Relaxed structures from a DFT study of HCl adsorbed on GaN(10-10), with one F on each top Ga and one H on each top N

They can include metastable forms and reference structures, such as a clean host or a free molecule. Learned potentials proposed many of the starting structures, and made any amorphous part.

A slab (ClF12Ga48H13N48), relaxed in r2SCAN+rVV10 with the first 60 atoms held:
122
Lattice="10.8451 0 0 -4.9375 9.0948 0 0 0 29" pbc="T T F"
F 1.775 0.061 5
F 4.566 1.577 5.001
F 7.358 3.093 5.001
F -0.695 4.609 5
F 2.098 6.124 5
F 4.889 7.641 5
H 8.356 1.256 5.646
H 0.303 2.772 5.646
H 3.095 4.287 5.646
H 5.887 5.803 5.646
H -2.166 7.319 5.646
H 0.626 8.835 5.646
Ga 1.409 0.735 6.594
N 8.537 0.923 6.599
Ga 4.201 2.25 6.594
N 0.484 2.439 6.599
Ga 6.993 3.766 6.594
N 3.276 3.954 6.599
Ga -1.06 5.282 6.594
N 6.068 5.47 6.599
Ga 1.732 6.798 6.594
N -1.985 6.986 6.599
Ga 4.524 8.314 6.594
N 0.807 8.502 6.599
Ga 6.811 0.772 7.478
N 3.098 0.953 7.52
Ga -1.242 2.288 7.478
N 5.89 2.469 7.52
Ga 1.55 3.803 7.478
N -2.163 3.984 7.52
Ga 4.343 5.319 7.478
N 0.629 5.5 7.52
Ga -3.711 6.835 7.478
N 3.421 7.016 7.52
Ga -0.918 8.351 7.478
N -4.632 8.532 7.52
Ga 0 0 9.345
N 7.122 0.199 9.311
Ga 2.792 1.516 9.345
N -0.931 1.714 9.311
Ga 5.585 3.031 9.345
N 1.862 3.23 9.311
Ga -2.469 4.547 9.345
N 4.654 4.746 9.312
Ga 0.324 6.063 9.345
N -3.399 6.262 9.311
Ga 3.116 7.579 9.345
N -0.607 7.777 9.311
Ga 5.423 0 10.237
Ga 8.214 1.516 10.238
Ga 0.162 3.032 10.237
Ga 2.954 4.548 10.237
Ga 5.746 6.063 10.238
Ga -2.307 7.579 10.237
N 1.7 0.198 10.264
N 4.492 1.714 10.264
N 7.284 3.23 10.265
N -0.769 4.745 10.264
N 2.023 6.261 10.264
N 4.816 7.777 10.264
Ga 1.395 0.758 12.095
N 8.518 0.955 12.07
Ga 4.188 2.275 12.095
N 0.465 2.471 12.068
Ga 6.98 3.79 12.097
N 3.259 3.988 12.068
Ga -1.073 5.305 12.096
N 6.051 5.504 12.07
Ga 1.72 6.822 12.096
N -2.003 7.018 12.068
Ga 4.512 8.338 12.096
N 0.79 8.534 12.068
Ga 6.818 0.758 12.988
N 3.097 0.955 13.018
Ga -1.236 2.275 12.987
N 5.889 2.472 13.021
Ga 1.557 3.791 12.985
N 8.678 3.988 13.022
Ga 4.349 5.308 12.987
N 0.627 5.504 13.019
Ga -3.702 6.822 12.989
N 3.42 7.021 13.021
Ga -0.911 8.336 12.985
N -4.633 8.535 13.021
N 7.12 0.194 14.816
Ga 2.783 1.534 14.847
N 9.913 1.71 14.81
N 1.863 3.227 14.807
N 4.658 4.745 14.811
N -3.394 6.261 14.817
N -0.603 7.77 14.809
Ga -0.01 0.017 14.852
Ga 5.575 3.049 14.852
Ga 8.367 4.561 14.855
Ga 0.319 6.072 14.854
Ga 3.109 7.595 14.855
N 1.716 0.17 15.723
Ga 8.225 1.495 15.737
N 4.507 1.685 15.723
Ga 0.176 3.009 15.733
N 7.299 3.197 15.733
Ga 2.965 4.524 15.734
N -0.754 4.707 15.72
Ga 5.758 6.043 15.737
N 2.047 6.229 15.722
Ga -2.295 7.566 15.729
N 4.834 7.747 15.732
Ga 0.49 9.077 15.729
H 1.537 0.503 16.676
H 4.326 2.015 16.677
H 7.119 3.529 16.686
H -0.886 5.009 16.692
H 1.864 6.51 16.692
H 4.653 8.079 16.685
F 8.574 0.812 17.33
F 0.542 2.314 17.318
F 3.348 3.84 17.32
F 6.141 5.38 17.331
F -1.919 6.984 17.363
F 0.779 8.443 17.36
H -0.043 6.684 18.494
Cl 0.572 5.571 18.727

A slab (ClF12Ga48H13N48), relaxed in r2SCAN+rVV10 with the first 60 atoms held:
122
Lattice="10.8451 0 0 -4.9375 9.0948 0 0 0 29" pbc="T T F"
F 1.775 0.061 5
F 4.566 1.577 5.001
F 7.358 3.093 5.001
F -0.695 4.609 5
F 2.098 6.124 5
F 4.889 7.641 5
H 8.356 1.256 5.646
H 0.303 2.772 5.646
H 3.095 4.287 5.646
H 5.887 5.803 5.646
H -2.166 7.319 5.646
H 0.626 8.835 5.646
Ga 1.409 0.735 6.594
N 8.537 0.923 6.599
Ga 4.201 2.25 6.594
N 0.484 2.439 6.599
Ga 6.993 3.766 6.594
N 3.276 3.954 6.599
Ga -1.06 5.282 6.594
N 6.068 5.47 6.599
Ga 1.732 6.798 6.594
N -1.985 6.986 6.599
Ga 4.524 8.314 6.594
N 0.807 8.502 6.599
Ga 6.811 0.772 7.478
N 3.098 0.953 7.52
Ga -1.242 2.288 7.478
N 5.89 2.469 7.52
Ga 1.55 3.803 7.478
N -2.163 3.984 7.52
Ga 4.343 5.319 7.478
N 0.629 5.5 7.52
Ga -3.711 6.835 7.478
N 3.421 7.016 7.52
Ga -0.918 8.351 7.478
N -4.632 8.532 7.52
Ga 0 0 9.345
N 7.122 0.199 9.311
Ga 2.792 1.516 9.345
N -0.931 1.714 9.311
Ga 5.585 3.031 9.345
N 1.862 3.23 9.311
Ga -2.469 4.547 9.345
N 4.654 4.746 9.312
Ga 0.324 6.063 9.345
N -3.399 6.262 9.311
Ga 3.116 7.579 9.345
N -0.607 7.777 9.311
Ga 5.423 0 10.237
Ga 8.214 1.516 10.238
Ga 0.162 3.032 10.237
Ga 2.954 4.548 10.237
Ga 5.746 6.063 10.238
Ga -2.307 7.579 10.237
N 1.7 0.198 10.264
N 4.492 1.714 10.264
N 7.284 3.23 10.265
N -0.769 4.745 10.264
N 2.023 6.261 10.264
N 4.816 7.777 10.264
Ga 1.395 0.757 12.094
N 8.518 0.955 12.069
Ga 4.19 2.274 12.094
N 0.464 2.47 12.066
Ga 6.982 3.792 12.096
N 3.259 3.987 12.066
Ga -1.075 5.307 12.096
N 6.055 5.506 12.07
Ga 1.719 6.823 12.097
N -2.002 7.02 12.074
Ga 4.512 8.337 12.095
N 0.786 8.533 12.074
Ga 6.819 0.756 12.988
N 3.099 0.951 13.012
Ga 9.608 2.276 12.986
N 5.892 2.47 13.016
Ga 1.554 3.794 12.978
N -2.165 3.991 13.026
Ga 4.35 5.311 12.98
N 0.624 5.507 13.019
Ga -3.7 6.822 12.997
N 3.419 7.023 13.021
Ga -0.912 8.332 12.999
N 6.211 8.533 13.018
Ga 10.832 0.016 14.846
N 7.119 0.189 14.819
Ga 2.778 1.538 14.833
N 9.908 1.709 14.806
Ga 5.581 3.057 14.843
N 1.858 3.227 14.794
N 4.664 4.748 14.795
N -3.386 6.265 14.828
N -0.606 7.769 14.845
Ga -2.472 4.563 14.862
Ga 0.326 6.068 14.858
Ga 3.111 7.587 14.86
Ga 5.421 0.009 15.716
N 1.711 0.184 15.705
Ga 8.225 1.493 15.74
N 4.499 1.702 15.701
Ga 0.179 3 15.727
N 7.303 3.196 15.733
Ga 2.974 4.515 15.714
N -0.742 4.704 15.732
Ga 5.758 6.04 15.739
N 2.054 6.216 15.713
N 4.838 7.745 15.733
Ga -2.306 7.572 15.781
H 1.533 0.517 16.659
H 4.321 2.023 16.658
H 7.11 3.529 16.684
H -0.889 5.008 16.701
H 1.885 6.427 16.709
H 4.658 8.079 16.686
F 8.584 0.799 17.327
F 0.53 2.314 17.317
F 3.334 3.818 17.297
F 6.076 5.315 17.319
F 0.779 8.728 17.444
Cl -2.017 7 17.84
H 0.93 7.372 18.223
F 1.186 6.467 18.363
